Relaxed structures: Pm-3m RuAl(100) on P42/mnm SnO2(110)

5 cells of RuAl(100) on 2 of SnO2(110), with [02-1] along [001]; the film is strained by +0.9% and −3.8% in the plane and +1.8% along its normal. The learned potential PET-MAD placed the film on the substrate, for up to three pairs of terminations. DFT then relaxed up to 6 Å on each side of the interface, with the rest of the substrate held and the rest of the film rigid, and the same atoms of each slab alone.

The interface (20 Al, 48 O, 20 Ru and 24 Sn atoms), relaxed in r2SCAN+rVV10:
112
Lattice="6.4097 0 0 0 6.7203 0 0 0 44.8" pbc="T T F"
O 3.204 0 6.826
O 6.409 0 6.826
O 1.602 2.111 7.999
O 4.807 2.111 7.999
O 1.602 4.6 7.997
O 4.806 4.6 7.997
Sn 1.602 6.716 7.991
Sn 4.807 6.716 7.991
Sn 3.204 3.356 8.262
Sn 6.409 3.356 8.262
O 0.001 6.716 9.439
O 3.206 6.716 9.439
O -0.001 3.359 10.255
O 3.204 3.359 10.255
O 1.603 1.313 11.532
O 4.807 1.313 11.532
O 1.602 5.403 11.534
O 4.807 5.403 11.534
Sn 0 6.718 11.486
Sn 3.205 6.718 11.486
Sn 1.602 3.358 11.575
Sn 4.807 3.358 11.575
O 0 3.36 12.832
O 3.205 3.36 12.832
O 0 0 13.579
O 3.205 0 13.579
Sn 1.602 0 14.886
Sn 4.807 0 14.886
O 1.602 2.054 14.886
O 4.807 2.054 14.886
Sn 0 3.36 14.886
Sn 3.205 3.36 14.886
O 1.602 4.666 14.886
O 4.807 4.666 14.886
O 0 0 16.192
O 3.205 0 16.192
O 0 3.36 16.94
O 3.205 3.36 16.94
Sn 0 0 18.246
Sn 3.205 0 18.246
O 1.602 1.306 18.246
O 4.807 1.306 18.246
Sn 1.602 3.36 18.246
Sn 4.807 3.36 18.246
O 1.602 5.414 18.246
O 4.807 5.414 18.246
O 0 3.36 19.552
O 3.205 3.36 19.552
O 0 0 20.3
O 3.205 0 20.3
Sn 1.599 0.001 21.618
O 1.597 2.056 21.594
O 4.802 2.063 21.63
Sn 0.002 3.364 21.552
Sn 3.192 3.372 21.552
O 1.59 4.671 21.551
O 4.809 4.669 21.607
Sn 4.805 0.004 21.67
O 0.036 0.001 22.979
O 3.157 6.681 22.988
O 0.037 3.42 23.585
O 3.14 3.45 23.56
O 4.769 1.382 24.689
Sn 4.797 3.379 24.758
Sn 1.579 3.427 24.869
O 4.857 5.397 24.9
Sn 3.233 0.036 25.111
Sn 6.345 0.1 25.097
O 1.605 1.382 25.119
O 1.54 5.456 25.256
O 3.222 3.489 26.05
O 6.369 3.213 26.231
Ru 0.737 1.446 27.512
Ru 1.905 5.657 27.647
Ru 4.582 6.579 27.623
Ru 5.734 4.475 27.726
Ru 3.231 2.805 27.848
Al 5.193 2.089 29.116
Al 2.617 0.781 29.185
Al 1.32 3.558 29.184
Al 3.757 4.833 29.255
Al 0.118 6.304 29.254
Ru 5.786 4.191 30.619
Ru 4.531 0.146 30.676
Ru 0.679 1.549 30.669
Ru 3.251 2.821 30.687
Ru 1.948 5.548 30.719
Al 2.6 0.835 32.192
Al 5.162 2.176 32.186
Al 1.313 3.531 32.19
Al 3.888 4.86 32.193
Al 0.023 6.215 32.191
Ru 4.52 0.162 33.688
Ru 0.674 1.506 33.688
Ru 3.238 2.85 33.688
Ru 5.802 4.194 33.688
Ru 1.956 5.539 33.688
Al 2.597 0.835 35.164
Al 5.161 2.179 35.164
Al 1.315 3.523 35.164
Al 3.879 4.867 35.164
Al 0.033 6.211 35.164
Ru 4.519 0.162 36.718
Ru 0.673 1.506 36.718
Ru 3.237 2.85 36.718
Ru 5.801 4.194 36.718
Ru 1.955 5.538 36.718
Al 2.596 0.837 38.027
Al 5.16 2.181 38.027
Al 1.314 3.525 38.027
Al 3.878 4.869 38.027
Al 0.032 6.213 38.027

The strained slab of Pm-3m RuAl(100) alone (20 Al and 20 Ru atoms), relaxed in r2SCAN+rVV10:
40
Lattice="6.4097 0 0 0 6.7203 0 0 0 24" pbc="T T F"
Ru 0.598 1.852 6.823
Ru 4.308 0.061 6.862
Ru 3.028 2.93 6.861
Ru 6.038 4.295 6.886
Ru 1.981 5.343 6.896
Al 2.501 0.885 8.311
Al 5.045 2.193 8.272
Al 6.394 6.366 8.261
Al 3.918 4.832 8.359
Al 1.3 3.524 8.507
Ru 4.457 0.188 9.785
Ru 0.601 1.532 9.821
Ru 3.225 2.867 9.844
Ru 5.779 4.247 9.824
Ru 1.919 5.587 9.793
Al 2.549 0.866 11.324
Al 5.123 2.208 11.335
Al 1.282 3.557 11.335
Al 3.836 4.908 11.326
Al 6.395 6.247 11.323
Ru 4.478 0.197 12.818
Ru 0.632 1.541 12.818
Ru 3.196 2.885 12.818
Ru 5.76 4.229 12.818
Ru 1.914 5.573 12.818
Al 2.555 0.869 14.294
Al 5.119 2.213 14.294
Al 1.273 3.557 14.294
Al 3.837 4.901 14.294
Al 6.401 6.245 14.294
Ru 4.477 0.196 15.848
Ru 0.631 1.54 15.848
Ru 3.195 2.884 15.848
Ru 5.759 4.228 15.848
Ru 1.913 5.572 15.848
Al 2.554 0.871 17.157
Al 5.118 2.215 17.157
Al 1.272 3.559 17.157
Al 3.836 4.903 17.157
Al 6.4 6.247 17.157

The interface (20 Al, 48 O, 20 Ru and 24 Sn atoms), relaxed in r2SCAN+rVV10:
112
Lattice="6.4097 0 0 0 6.7203 0 0 0 44.8" pbc="T T F"
O 3.204 0 6.76
O 6.409 0 6.76
O 1.602 2.111 7.933
O 4.807 2.111 7.933
O 1.602 4.6 7.931
O 4.806 4.6 7.931
Sn 1.602 6.716 7.926
Sn 4.807 6.716 7.926
Sn 3.204 3.356 8.196
Sn 6.409 3.356 8.196
O 0.001 6.716 9.373
O 3.206 6.716 9.373
O -0.001 3.359 10.189
O 3.204 3.359 10.189
Sn 0 6.718 11.42
Sn 3.205 6.718 11.42
O 1.603 1.313 11.466
O 4.807 1.313 11.466
Sn 1.602 3.358 11.509
Sn 4.807 3.358 11.509
O 1.602 5.403 11.468
O 4.807 5.403 11.468
O 0 3.36 12.766
O 3.205 3.36 12.766
O 0 0 13.514
O 3.205 0 13.514
Sn 1.602 0 14.82
Sn 4.807 0 14.82
O 1.602 2.054 14.82
O 4.807 2.054 14.82
Sn 0 3.36 14.82
Sn 3.205 3.36 14.82
O 1.602 4.666 14.82
O 4.807 4.666 14.82
O 0 0 16.126
O 3.205 0 16.126
O 0 3.36 16.874
O 3.205 3.36 16.874
Sn 0 0 18.18
Sn 3.205 0 18.18
O 1.602 1.306 18.18
O 4.807 1.306 18.18
Sn 1.602 3.36 18.18
Sn 4.807 3.36 18.18
O 1.602 5.414 18.18
O 4.807 5.414 18.18
O 0 3.36 19.486
O 3.205 3.36 19.486
O 0 0 20.234
O 3.205 0 20.234
Sn 1.587 0.012 21.523
O 1.598 2.059 21.462
O 4.821 2.064 21.54
Sn 3.2 3.345 21.5
Sn 0.015 3.363 21.503
Sn 4.82 0.011 21.567
O 1.616 4.676 21.583
O 4.805 4.667 21.62
O 3.161 0.14 22.838
O 0.038 0.056 22.939
O 0.094 3.217 23.549
O 3.165 3.15 23.559
O 4.687 5.335 24.566
Sn 4.841 3.341 24.722
Sn 3.217 -0.001 24.837
Sn 1.661 3.309 24.884
O 1.729 5.352 24.894
O 4.729 1.344 25.01
Sn 6.337 6.544 25.063
O 1.725 1.303 25.585
O 0.016 3.511 26.063
O 3.366 3.496 26.277
Al 1.498 1.01 27.619
Al 2.892 4.811 27.722
Al 5.465 6.325 27.748
Al 4.025 2.377 27.787
Al 0.192 3.636 27.833
Ru 3.432 0.245 28.952
Ru 6.009 1.608 29.141
Ru 0.942 5.645 29.126
Ru 2.128 2.94 29.223
Ru 4.742 4.321 29.241
Al 1.541 0.912 30.669
Al 4.087 2.24 30.67
Al 0.243 3.63 30.722
Al 2.804 4.989 30.693
Al 5.371 6.342 30.658
Ru 3.452 0.261 32.19
Ru 6.019 1.604 32.204
Ru 2.178 2.946 32.215
Ru 4.723 4.296 32.214
Ru 0.878 5.643 32.205
Al 1.527 0.934 33.687
Al 4.091 2.278 33.687
Al 0.245 3.622 33.687
Al 2.809 4.966 33.687
Al 5.373 6.31 33.687
Ru 3.451 0.263 35.194
Ru 6.015 1.607 35.194
Ru 2.169 2.951 35.194
Ru 4.733 4.295 35.194
Ru 0.887 5.639 35.194
Al 1.528 0.934 36.685
Al 4.091 2.279 36.685
Al 0.246 3.623 36.685
Al 2.809 4.967 36.685
Al 5.373 6.311 36.685
Ru 3.451 0.263 38.117
Ru 6.015 1.607 38.117
Ru 2.169 2.951 38.117
Ru 4.733 4.295 38.117
Ru 0.887 5.639 38.117

The strained slab of Pm-3m RuAl(100) alone (20 Al and 20 Ru atoms), relaxed in r2SCAN+rVV10:
40
Lattice="6.4097 0 0 0 6.7203 0 0 0 24" pbc="T T F"
Al 1.528 0.921 6.882
Al 4.092 2.265 6.882
Al 0.246 3.609 6.882
Al 2.81 4.953 6.882
Al 5.374 6.298 6.882
Ru 3.451 0.249 8.145
Ru 6.015 1.593 8.145
Ru 2.169 2.937 8.145
Ru 4.733 4.281 8.145
Ru 0.887 5.625 8.145
Al 1.528 0.921 9.709
Al 4.092 2.265 9.709
Al 0.246 3.609 9.709
Al 2.81 4.953 9.709
Al 5.374 6.297 9.709
Ru 3.451 0.249 11.216
Ru 6.015 1.593 11.216
Ru 2.169 2.937 11.216
Ru 4.733 4.281 11.216
Ru 0.887 5.625 11.216
Al 1.528 0.921 12.702
Al 4.092 2.265 12.702
Al 0.246 3.609 12.702
Al 2.81 4.953 12.702
Al 5.374 6.297 12.702
Ru 3.451 0.25 14.209
Ru 6.015 1.594 14.209
Ru 2.17 2.938 14.209
Ru 4.734 4.282 14.209
Ru 0.888 5.626 14.209
Al 1.528 0.922 15.7
Al 4.092 2.266 15.7
Al 0.246 3.61 15.7
Al 2.81 4.954 15.7
Al 5.374 6.298 15.7
Ru 3.452 0.25 17.132
Ru 6.016 1.594 17.132
Ru 2.17 2.938 17.132
Ru 4.734 4.282 17.132
Ru 0.888 5.626 17.132
